Relaxed structures: I41/amd Mo2N(001) on P21/m MoTe2(001)

6 cells of Mo2N(001) on 5 of MoTe2(001), with [1-20] along [120]; the film is strained by +3.1% and −1.1% in the plane and +0.1% along its normal. The learned potential PET-MAD placed the film on the substrate, for up to three pairs of terminations. DFT then relaxed up to 6 Å on each side of the interface, with the rest of the substrate held and the rest of the film rigid, and the same atoms of each slab alone.

The strained slab of I41/amd Mo2N(001) alone (72 Mo and 36 N atoms), relaxed in r2SCAN+rVV10:
108
Lattice="-6.9945 6.3308 0 -10.4918 -6.3308 0 0 0 24" pbc="T T F"
N -11.114 -4.515 6.806
N -5.868 -1.35 6.806
N -9.948 -0.295 6.806
N -14.029 0.76 6.806
N -4.703 2.87 6.806
N -8.783 3.926 6.806
Mo -6.447 -3.454 7.094
Mo -10.527 -2.398 7.094
Mo -14.607 -1.343 7.094
Mo -1.201 -0.288 7.094
Mo -5.281 0.767 7.094
Mo -9.361 1.822 7.094
Mo -9.076 -5.055 7.206
Mo -3.83 -1.89 7.206
Mo -7.91 -0.834 7.206
Mo -11.99 0.221 7.206
Mo -2.664 2.331 7.206
Mo -6.745 3.386 7.206
Mo -8.498 -2.957 8.815
Mo -12.579 -1.902 8.815
Mo -3.253 0.208 8.815
Mo -7.333 1.264 8.815
Mo -11.413 2.319 8.815
Mo -6.167 5.484 8.815
Mo -11.112 -4.497 8.96
Mo -5.866 -1.332 8.96
Mo -9.946 -0.277 8.96
Mo -14.026 0.778 8.96
Mo -4.7 2.888 8.96
Mo -8.78 3.944 8.96
N -6.45 -3.452 9.098
N -10.53 -2.397 9.098
N -14.61 -1.342 9.098
N -1.204 -0.287 9.098
N -5.284 0.768 9.098
N -9.364 1.823 9.098
N -8.485 -2.915 10.935
N -12.565 -1.86 10.935
N -3.239 0.25 10.935
N -7.319 1.305 10.935
N -11.399 2.36 10.935
N -6.153 5.526 10.935
Mo -9.074 -5.039 10.953
Mo -3.828 -1.873 10.953
Mo -7.908 -0.818 10.953
Mo -11.988 0.237 10.953
Mo -2.662 2.347 10.953
Mo -6.742 3.402 10.953
Mo -6.431 -3.39 11.192
Mo -10.511 -2.335 11.192
Mo -14.591 -1.279 11.192
Mo -1.185 -0.224 11.192
Mo -5.265 0.831 11.192
Mo -9.345 1.886 11.192
Mo -11.104 -4.481 12.813
Mo -5.858 -1.315 12.813
Mo -9.938 -0.26 12.813
Mo -14.018 0.795 12.813
Mo -4.692 2.905 12.813
Mo -8.773 3.96 12.813
N -9.013 -4.822 13.021
N -13.093 -3.766 13.021
Mo -8.448 -2.772 13.022
Mo -12.528 -1.717 13.022
N -3.767 -1.656 13.021
Mo -16.608 -0.662 13.022
N -7.847 -0.601 13.021
Mo -3.202 0.394 13.022
N -11.927 0.454 13.021
Mo -7.282 1.449 13.022
Mo -11.362 2.504 13.022
N -6.681 3.619 13.021
N -11.049 -4.297 14.879
N -5.803 -1.131 14.879
N -9.884 -0.076 14.879
N -13.964 0.979 14.879
N -4.638 3.089 14.879
N -8.718 4.144 14.879
Mo -6.411 -3.326 14.97
Mo -10.491 -2.271 14.97
Mo -14.571 -1.216 14.97
Mo -1.165 -0.161 14.97
Mo -5.245 0.894 14.97
Mo -9.325 1.949 14.97
Mo -9.052 -4.963 15.116
Mo -13.132 -3.908 15.116
Mo -3.806 -1.798 15.116
Mo -7.886 -0.743 15.116
Mo -11.966 0.312 15.116
Mo -6.72 3.478 15.116
Mo -8.436 -2.736 16.785
Mo -12.516 -1.681 16.785
Mo -16.597 -0.626 16.785
Mo -3.19 0.429 16.785
Mo -7.27 1.484 16.785
Mo -11.351 2.539 16.785
Mo -11.127 -4.511 16.862
Mo -5.881 -1.346 16.862
Mo -9.961 -0.291 16.862
Mo -14.041 0.764 16.862
Mo -4.715 2.874 16.862
Mo -8.795 3.93 16.862
N -6.44 -3.428 17.139
N -10.52 -2.373 17.139
N -14.6 -1.318 17.139
N -1.194 -0.263 17.139
N -5.274 0.792 17.139
N -9.354 1.847 17.139

The interface (92 Mo, 36 N and 40 Te atoms), relaxed in r2SCAN+rVV10:
168
Lattice="-6.9945 6.3308 0 -10.4918 -6.3308 0 0 0 38.4" pbc="T T F"
Te -11.366 -2.703 7.44
Te -7.869 -2.703 7.44
Te -11.366 3.628 7.44
Te -7.869 3.628 7.44
Te -4.371 3.628 7.44
Te -16.612 0.441 8.012
Te -13.115 0.441 8.012
Te -9.618 0.441 8.012
Te -6.12 0.441 8.012
Te -2.623 0.441 8.012
Mo -13.113 -2.034 9.388
Mo -9.616 -2.034 9.388
Mo -6.119 -2.034 9.388
Mo -9.616 4.297 9.388
Mo -6.119 4.297 9.388
Mo -11.368 -4.321 9.591
Mo -7.871 -4.321 9.591
Mo -11.368 2.01 9.591
Mo -7.871 2.01 9.591
Mo -4.374 2.01 9.591
Te -14.87 -0.468 10.939
Te -11.373 -0.468 10.939
Te -7.876 -0.468 10.939
Te -4.378 -0.468 10.939
Te -0.881 -0.468 10.939
Te -13.115 -3.659 11.541
Te -9.617 -3.659 11.541
Te -6.12 -3.659 11.541
Te -9.617 2.672 11.541
Te -6.12 2.672 11.541
Te -13.112 -1.02 14.567
Te -9.585 -1.039 14.617
Te -6.169 -1.001 14.633
Te -2.603 -0.949 14.646
Te -6.144 5.292 14.584
Te -11.398 -4.146 15.07
Te -11.299 2.238 15.083
Te -7.889 2.206 15.136
Te -7.867 -4.188 15.207
Te -4.366 2.101 15.268
Mo -14.87 -1.684 16.521
Mo -11.365 -1.711 16.516
Mo -4.393 -1.64 16.539
Mo -7.912 -1.716 16.624
Mo -12.892 0.689 16.618
Mo -7.864 4.655 16.586
Mo -9.795 -5.665 16.661
Mo -9.601 0.664 16.705
Mo -6.301 0.651 16.748
Mo -2.413 0.668 16.778
Te -9.645 -3.26 18.146
Te -6.008 -3.218 18.134
Te -13.153 -3.139 18.175
Te -6.115 3.052 18.154
Te -9.615 3.159 18.161
Te -14.813 0.137 18.396
Te -4.363 0.043 18.544
Te -11.343 -0.091 18.559
Te -0.711 -0.072 18.737
Te -7.956 0.01 18.7
N -7.508 -3.862 20.957
N -11.55 -2.736 20.988
N -15.644 -1.64 20.958
N -10.391 1.456 21.016
Mo -6.92 -1.815 21.141
N -2.29 -0.665 21.112
Mo -15.025 0.379 21.12
N -6.295 0.447 21.148
Mo -5.764 2.704 21.094
Mo -9.782 3.49 21.108
Mo -9.537 -3.246 21.163
Mo -13.567 -2.237 21.16
Mo -10.997 -0.591 21.167
Mo -1.652 1.475 21.166
Mo -12.431 2.077 21.211
Mo -4.297 -0.067 21.293
Mo -8.311 0.916 21.292
Mo -7.217 5.272 21.289
Mo -10.08 -5.296 22.873
Mo -4.861 -2.24 22.871
Mo -8.944 -1.175 22.877
Mo -13.015 -0.071 22.871
Mo -3.673 2.106 22.865
Mo -7.758 3.111 22.881
Mo -7.483 -3.798 23.035
Mo -5.144 4.6 23.041
Mo -11.573 -2.745 23.054
Mo -2.255 -0.67 23.149
Mo -10.424 1.472 23.08
N -12.14 -4.823 23.185
N -6.891 -1.669 23.165
N -10.982 -0.643 23.231
N -15.063 0.438 23.191
Mo -6.318 0.408 23.177
N -5.727 2.524 23.173
N -9.817 3.595 23.188
N -10.104 -5.366 24.994
Mo -9.516 -3.262 25.019
Mo -13.615 -2.194 25.012
N -4.867 -2.227 24.998
N -8.946 -1.161 24.996
N -13.026 -0.103 24.988
Mo -4.282 -0.101 25.014
Mo -8.358 0.944 25.015
Mo -12.445 1.996 25.013
N -3.694 2.019 24.994
N -7.777 3.064 24.996
Mo -7.193 5.184 25.011
Mo -6.912 -1.717 25.245
Mo -15.077 0.381 25.247
Mo -1.674 1.416 25.239
Mo -5.756 2.465 25.236
Mo -9.832 3.545 25.25
Mo -10.996 -0.666 25.268
Mo -7.503 -3.857 26.876
Mo -11.584 -2.802 26.876
Mo -2.258 -0.691 26.876
Mo -6.338 0.364 26.876
Mo -10.418 1.419 26.876
Mo -5.172 4.584 26.876
Mo -10.094 -5.313 27.085
N -9.492 -3.142 27.085
N -13.572 -2.087 27.085
Mo -4.848 -2.148 27.085
Mo -8.928 -1.093 27.085
Mo -13.008 -0.037 27.085
N -4.246 0.023 27.085
N -8.326 1.078 27.085
N -12.407 2.133 27.085
Mo -3.682 2.073 27.085
Mo -7.762 3.128 27.085
N -7.161 5.299 27.085
N -7.449 -3.673 28.942
N -11.529 -2.617 28.942
N -15.609 -1.562 28.942
N -2.203 -0.507 28.942
N -6.283 0.548 28.942
N -10.363 1.603 28.942
Mo -12.137 -4.813 29.033
Mo -6.891 -1.647 29.033
Mo -10.971 -0.592 29.033
Mo -15.051 0.463 29.033
Mo -5.725 2.573 29.033
Mo -9.805 3.629 29.033
Mo -9.531 -3.284 29.18
Mo -13.611 -2.229 29.18
Mo -4.285 -0.119 29.18
Mo -8.366 0.937 29.18
Mo -12.446 1.992 29.18
Mo -7.2 5.157 29.18
Mo -10.082 -5.277 30.848
Mo -4.836 -2.112 30.848
Mo -8.916 -1.057 30.848
Mo -12.996 -0.002 30.848
Mo -3.67 2.108 30.848
Mo -7.75 3.163 30.848
Mo -7.526 -3.887 30.925
Mo -11.606 -2.832 30.925
Mo -2.28 -0.722 30.925
Mo -6.36 0.333 30.925
Mo -10.441 1.388 30.925
Mo -5.195 4.554 30.925
N -6.919 -1.749 31.203
N -11 -0.694 31.203
N -15.08 0.361 31.203
N -1.674 1.416 31.203
N -5.754 2.471 31.203
N -9.834 3.527 31.203
